Relaxed surfaces of BaScYTe4 (Pnma)

Miller indices refer to the conventional cell with roughly a = 13.7 Å, b = 4.4 Å, c = 16.1 Å. A slab's termination, or an adsorbate's site, needn't be the most stable one. Unless it was free, the lattice is the bulk crystal's, which may come from another functional.

A (100) slab with CO added as an adsorbate (Ba8COSc8Te32Y8), relaxed in r2SCAN with the first 42 atoms held:
58
Lattice="8.794 0 0 0 15.9889 0 0 0 29.0927" pbc="T T F"
Te 3.298 2.726 7.041
Te 7.695 2.726 7.041
Ba 1.099 5.283 7.12
Ba 5.496 5.283 7.12
Te 3.298 7.682 8.237
Te 7.695 7.682 8.237
Te 1.099 14.739 8.429
Te 5.496 14.739 8.429
Y 1.099 1.678 8.967
Y 5.496 1.678 8.967
Sc 1.099 9.45 9.236
Sc 5.496 9.45 9.236
Te 3.298 11.264 9.55
Te 7.695 11.264 9.55
Te 1.099 4.629 10.404
Te 5.496 4.629 10.404
Y 3.298 14.265 10.437
Y 7.695 14.265 10.437
Te 3.298 1.258 11.087
Te 7.695 1.258 11.087
Sc 3.298 6.386 11.15
Sc 7.695 6.386 11.15
Te 1.099 8.305 11.756
Te 5.496 8.305 11.756
Te 1.099 13.498 12.648
Te 5.496 13.498 12.648
Ba 3.298 10.746 13.165
Ba 7.695 10.746 13.165
Ba 1.099 2.752 13.427
Ba 5.496 2.752 13.427
Te 3.298 5.504 13.944
Te 7.695 5.504 13.944
Te 3.298 0.31 14.837
Te 7.695 0.31 14.837
Sc 1.099 14.381 15.443
Sc 5.496 14.381 15.443
Te 1.099 9.252 15.506
Te 5.496 9.252 15.506
Y 1.099 6.271 16.156
Y 5.496 6.271 16.156
Te 3.298 12.623 16.189
Te 7.695 12.623 16.189
Te 1.073 3.28 17.045
Te 5.522 3.279 17.045
Sc 7.694 1.434 17.362
Sc 3.297 1.484 17.388
Y 3.298 9.667 17.627
Y 7.695 9.672 17.625
Te 3.298 6.735 18.168
Te 7.695 6.747 18.164
Te 1.089 15.678 18.372
Te 5.506 15.678 18.372
Te 1.101 10.72 19.548
Te 5.495 10.72 19.548
Ba 3.298 13.279 19.468
Ba 7.695 13.274 19.475
C 3.301 2.42 19.558
O 3.303 2.907 20.576

A (100) slab with CO added as an adsorbate (Ba8COSc8Te32Y8), relaxed in r2SCAN with the first 42 atoms held:
58
Lattice="8.794 0 0 0 15.9889 0 0 0 29.0927" pbc="T T F"
Te 3.298 2.726 7.041
Te 7.695 2.726 7.041
Ba 1.099 5.283 7.12
Ba 5.496 5.283 7.12
Te 3.298 7.682 8.237
Te 7.695 7.682 8.237
Te 1.099 14.739 8.429
Te 5.496 14.739 8.429
Y 1.099 1.678 8.967
Y 5.496 1.678 8.967
Sc 1.099 9.45 9.236
Sc 5.496 9.45 9.236
Te 3.298 11.264 9.55
Te 7.695 11.264 9.55
Te 1.099 4.629 10.404
Te 5.496 4.629 10.404
Y 3.298 14.265 10.437
Y 7.695 14.265 10.437
Te 3.298 1.258 11.087
Te 7.695 1.258 11.087
Sc 3.298 6.386 11.15
Sc 7.695 6.386 11.15
Te 1.099 8.305 11.756
Te 5.496 8.305 11.756
Te 1.099 13.498 12.648
Te 5.496 13.498 12.648
Ba 3.298 10.746 13.165
Ba 7.695 10.746 13.165
Ba 1.099 2.752 13.427
Ba 5.496 2.752 13.427
Te 3.298 5.504 13.944
Te 7.695 5.504 13.944
Te 3.298 0.31 14.837
Te 7.695 0.31 14.837
Sc 1.099 14.381 15.443
Sc 5.496 14.381 15.443
Te 1.099 9.252 15.506
Te 5.496 9.252 15.506
Y 1.099 6.271 16.156
Y 5.496 6.271 16.156
Te 3.298 12.623 16.189
Te 7.695 12.623 16.189
Te 1.1 3.271 17.043
Te 5.495 3.271 17.043
Sc 3.298 1.457 17.354
Sc 7.695 1.457 17.355
Y 3.298 9.68 17.629
Y 7.695 9.665 17.619
Te 3.298 6.75 18.163
Te 7.695 6.741 18.165
Te 1.098 15.683 18.36
Te 5.497 15.683 18.36
Te 1.094 10.719 19.549
Ba 3.297 13.298 19.51
Ba 7.695 13.288 19.465
Te 5.501 10.719 19.55
C 3.291 11.745 22.189
O 3.29 11.012 23.044

A (100) slab with CO added as an adsorbate (Ba8COSc8Te32Y8), relaxed in r2SCAN with the first 42 atoms held:
58
Lattice="8.794 0 0 0 15.9889 0 0 0 29.0927" pbc="T T F"
Te 3.298 2.726 7.041
Te 7.695 2.726 7.041
Ba 1.099 5.283 7.12
Ba 5.496 5.283 7.12
Te 3.298 7.682 8.237
Te 7.695 7.682 8.237
Te 1.099 14.739 8.429
Te 5.496 14.739 8.429
Y 1.099 1.678 8.967
Y 5.496 1.678 8.967
Sc 1.099 9.45 9.236
Sc 5.496 9.45 9.236
Te 3.298 11.264 9.55
Te 7.695 11.264 9.55
Te 1.099 4.629 10.404
Te 5.496 4.629 10.404
Y 3.298 14.265 10.437
Y 7.695 14.265 10.437
Te 3.298 1.258 11.087
Te 7.695 1.258 11.087
Sc 3.298 6.386 11.15
Sc 7.695 6.386 11.15
Te 1.099 8.305 11.756
Te 5.496 8.305 11.756
Te 1.099 13.498 12.648
Te 5.496 13.498 12.648
Ba 3.298 10.746 13.165
Ba 7.695 10.746 13.165
Ba 1.099 2.752 13.427
Ba 5.496 2.752 13.427
Te 3.298 5.504 13.944
Te 7.695 5.504 13.944
Te 3.298 0.31 14.837
Te 7.695 0.31 14.837
Sc 1.099 14.381 15.443
Sc 5.496 14.381 15.443
Te 1.099 9.252 15.506
Te 5.496 9.252 15.506
Y 1.099 6.271 16.156
Y 5.496 6.271 16.156
Te 3.298 12.623 16.189
Te 7.695 12.623 16.189
Te 1.1 3.27 17.043
Te 5.496 3.27 17.043
Sc 3.298 1.454 17.356
Sc 7.696 1.454 17.356
Y 3.305 9.678 17.622
Y 7.688 9.669 17.622
Te 3.298 6.749 18.162
Te 7.695 6.744 18.164
Te 1.099 15.679 18.357
Te 5.498 15.681 18.358
Ba 3.302 13.286 19.508
Ba 7.69 13.287 19.466
Te 1.1 10.704 19.552
Te 5.501 10.719 19.551
C 1.444 13.103 22.004
O 0.6 13.004 22.749
